Relaxed structures: Fm-3m Pt(111) on Pnma HfSi(001)

15 cells of Pt(111) on 4 of HfSi(001), with [31-4] along [1-20]; the film is strained by +4.0% and −1.5% in the plane and −1.5% along its normal. The learned potential PET-MAD placed the film on the substrate, for up to three pairs of terminations. DFT then relaxed up to 6 Å on each side of the interface, with the rest of the substrate held and the rest of the film rigid, and the same atoms of each slab alone.

The interface (Hf40Pt90Si40), relaxed in r2SCAN+rVV10:
170
Lattice="7.5217 6.8534 0 -7.5217 6.8534 0 0 0 38.4" pbc="T T F"
Si -4.702 7.095 6.782
Si -0.941 7.096 6.782
Si 2.82 7.096 6.782
Si 6.581 7.096 6.782
Hf 0.938 2.042 6.888
Hf -2.823 8.896 6.888
Hf 0.938 8.896 6.888
Hf 4.699 8.896 6.888
Si -0.941 3.749 7.811
Si 2.82 3.749 7.811
Si -0.941 10.603 7.811
Si 2.82 10.603 7.811
Hf -2.822 5.686 8.027
Hf 0.939 5.686 8.027
Hf 4.699 5.686 8.027
Hf 0.939 12.539 8.027
Hf -0.941 1.23 9.368
Si -2.821 3.162 9.388
Si 0.94 3.162 9.388
Hf -4.702 8.083 9.368
Hf -0.941 8.083 9.368
Hf 2.82 8.083 9.368
Si -2.821 10.015 9.388
Si 0.94 10.015 9.388
Hf -4.701 4.644 10.618
Hf -0.94 4.644 10.618
Hf 2.821 4.644 10.618
Si -6.582 6.57 10.58
Si -2.821 6.57 10.58
Si 0.94 6.571 10.58
Si 4.701 6.571 10.58
Hf -0.94 11.498 10.618
Hf 0.94 2.225 11.94
Hf -2.821 9.078 11.94
Hf 0.94 9.078 11.94
Hf 4.701 9.078 11.94
Si -4.701 7.147 12.012
Si -0.94 7.147 12.012
Si 2.821 7.147 12.012
Si 6.581 7.147 12.012
Si -0.94 3.721 13.168
Si 2.821 3.721 13.168
Hf -2.821 5.652 13.24
Hf 0.94 5.652 13.24
Hf 4.701 5.652 13.24
Si -0.94 10.574 13.168
Si 2.821 10.574 13.168
Hf 0.94 12.505 13.24
Hf -0.933 1.208 14.53
Hf -4.695 8.064 14.535
Hf -0.947 8.065 14.533
Hf 2.813 8.062 14.53
Si -2.82 3.136 14.63
Si 0.939 3.139 14.634
Si -2.822 10.004 14.62
Si 0.941 9.996 14.628
Si -6.561 6.54 15.768
Si -2.821 6.536 15.774
Si 0.923 6.539 15.768
Si 4.698 6.546 15.758
Hf 2.814 4.593 15.933
Hf -0.937 11.451 15.923
Hf -4.695 4.581 15.958
Hf -0.945 4.58 15.962
Si 2.803 7.125 17.048
Si 6.594 7.118 17.043
Si -4.676 7.139 17.086
Si -0.959 7.143 17.072
Hf 0.964 2.239 17.205
Hf -2.821 9.134 17.176
Hf 0.917 9.107 17.195
Hf 4.7 9.086 17.188
Hf 4.69 5.782 18.523
Hf 0.991 12.606 18.544
Hf -2.802 5.819 18.638
Hf 0.888 5.777 18.575
Si -0.928 10.513 18.641
Si -0.938 3.582 18.67
Si 2.798 3.64 18.664
Si 2.822 10.451 18.676
Pt -0.914 1.127 19.138
Pt 2.779 8.003 19.14
Pt -4.606 8.018 19.204
Pt -0.996 8.039 19.173
Pt -2.825 10.062 20.011
Pt -2.825 3.082 20.081
Pt 0.956 3.124 20.136
Pt 0.921 9.998 20.121
Pt 2.784 5.312 20.436
Pt -0.929 12.16 20.428
Pt -0.982 5.141 20.5
Pt -4.63 5.193 20.484
Pt -6.515 7.149 20.836
Pt 0.862 7.196 20.872
Pt 4.692 7.207 20.872
Pt -2.743 7.211 21.189
Pt -0.407 3.181 22.615
Pt -2.855 4.85 22.637
Pt -0.665 8.513 22.617
Pt -3.085 9.616 22.583
Pt 2.036 9.983 22.643
Pt 6.801 7.253 22.747
Pt 4.582 9.023 22.722
Pt 2.108 4.369 22.79
Pt 4.7 5.476 22.789
Pt 2.578 7.215 22.769
Pt -5.487 8.551 22.782
Pt -0.393 11.148 22.774
Pt -5.45 5.862 22.893
Pt -0.266 5.895 22.904
Pt 0.429 1.712 24.95
Pt -2.01 5.914 24.945
Pt -1.993 8.553 24.929
Pt 3.028 3.049 24.984
Pt -1.987 3.196 24.963
Pt -4.49 4.489 24.955
Pt 0.504 4.458 25.015
Pt 3.028 5.802 25.004
Pt -4.457 7.215 24.965
Pt 5.427 7.226 24.985
Pt 0.585 7.256 24.963
Pt 3.032 8.636 24.979
Pt 0.519 9.925 24.972
Pt -2.01 11.239 25.003
Pt 0.421 12.695 24.982
Pt -1.117 1.728 27.185
Pt 1.391 3.098 27.185
Pt -1.117 4.469 27.185
Pt 3.898 4.469 27.185
Pt -3.624 5.84 27.185
Pt 1.391 5.84 27.185
Pt 6.405 5.84 27.185
Pt -6.131 7.21 27.185
Pt -1.117 7.21 27.185
Pt 3.898 7.21 27.185
Pt -3.624 8.581 27.185
Pt 1.391 8.581 27.185
Pt -1.117 9.952 27.185
Pt 3.898 9.952 27.185
Pt 1.391 11.322 27.185
Pt -0.257 0.359 29.395
Pt -0.257 3.1 29.395
Pt -2.764 4.471 29.395
Pt 2.251 4.471 29.395
Pt -5.271 5.842 29.395
Pt -0.257 5.842 29.395
Pt 4.758 5.842 29.395
Pt -2.764 7.212 29.395
Pt 2.251 7.212 29.395
Pt -5.271 8.583 29.395
Pt -0.257 8.583 29.395
Pt 4.758 8.583 29.395
Pt -2.764 9.954 29.395
Pt 2.251 9.954 29.395
Pt -0.257 11.325 29.395
Pt 0.6 1.734 31.645
Pt -1.908 3.104 31.645
Pt 3.107 3.105 31.645
Pt -4.415 4.475 31.645
Pt 0.6 4.475 31.645
Pt -1.908 5.846 31.645
Pt 3.107 5.846 31.645
Pt -4.415 7.216 31.645
Pt 0.6 7.216 31.645
Pt 5.614 7.216 31.645
Pt -1.908 8.587 31.645
Pt 3.107 8.587 31.645
Pt 0.6 9.958 31.645
Pt -1.908 11.329 31.645
Pt 0.6 12.699 31.645

The strained slab of Fm-3m Pt(111) alone (Pt90), relaxed in r2SCAN+rVV10:
90
Lattice="7.5217 6.8534 0 -7.5217 6.8534 0 0 0 25.6" pbc="T T F"
Pt -1.24 1.755 7.266
Pt 1.27 3.126 7.266
Pt -1.238 4.496 7.266
Pt 3.779 4.496 7.265
Pt -3.747 5.867 7.266
Pt 1.27 5.867 7.266
Pt 6.284 5.867 7.265
Pt -6.253 7.238 7.265
Pt -1.24 7.237 7.265
Pt 3.776 7.238 7.266
Pt -3.747 8.608 7.265
Pt 1.265 8.608 7.266
Pt -1.241 9.979 7.265
Pt 3.774 9.979 7.266
Pt 1.266 11.35 7.266
Pt -0.361 0.382 9.513
Pt -0.36 3.123 9.513
Pt -2.867 4.494 9.513
Pt 2.147 4.494 9.513
Pt -5.375 5.864 9.513
Pt -0.36 5.865 9.513
Pt 4.654 5.865 9.513
Pt -2.868 7.234 9.513
Pt 2.147 7.236 9.513
Pt -5.376 8.605 9.513
Pt -0.362 8.606 9.513
Pt 4.654 8.606 9.513
Pt -2.869 9.976 9.514
Pt 2.146 9.977 9.513
Pt -0.362 11.347 9.513
Pt 0.518 1.75 11.709
Pt -1.988 3.121 11.709
Pt 3.025 3.121 11.709
Pt -4.495 4.492 11.709
Pt 0.518 4.492 11.709
Pt -1.988 5.862 11.709
Pt 3.026 5.863 11.709
Pt -4.496 7.233 11.709
Pt 0.519 7.233 11.709
Pt 5.533 7.233 11.709
Pt -1.989 8.604 11.709
Pt 3.026 8.604 11.709
Pt 0.519 9.975 11.709
Pt -1.989 11.345 11.709
Pt 0.519 12.716 11.709
Pt -1.125 1.75 13.904
Pt 1.383 3.121 13.904
Pt -1.125 4.491 13.904
Pt 3.89 4.491 13.904
Pt -3.632 5.862 13.904
Pt 1.383 5.862 13.904
Pt 6.397 5.862 13.904
Pt -6.139 7.233 13.904
Pt -1.125 7.233 13.904
Pt 3.89 7.233 13.904
Pt -3.632 8.603 13.904
Pt 1.383 8.603 13.904
Pt -1.125 9.974 13.904
Pt 3.89 9.974 13.904
Pt 1.383 11.345 13.904
Pt -0.265 0.381 16.114
Pt -0.265 3.123 16.114
Pt -2.772 4.493 16.114
Pt 2.243 4.493 16.114
Pt -5.279 5.864 16.114
Pt -0.265 5.864 16.114
Pt 4.75 5.864 16.114
Pt -2.772 7.235 16.114
Pt 2.243 7.235 16.114
Pt -5.279 8.605 16.114
Pt -0.265 8.605 16.114
Pt 4.75 8.605 16.114
Pt -2.772 9.976 16.114
Pt 2.243 9.976 16.114
Pt -0.265 11.347 16.114
Pt 0.592 1.756 18.364
Pt -1.916 3.127 18.364
Pt 3.099 3.127 18.364
Pt -4.423 4.497 18.364
Pt 0.592 4.497 18.364
Pt -1.916 5.868 18.364
Pt 3.099 5.868 18.364
Pt -4.423 7.239 18.364
Pt 0.592 7.239 18.364
Pt 5.606 7.239 18.364
Pt -1.916 8.61 18.364
Pt 3.099 8.61 18.364
Pt 0.592 9.98 18.364
Pt -1.916 11.351 18.364
Pt 0.592 12.722 18.364
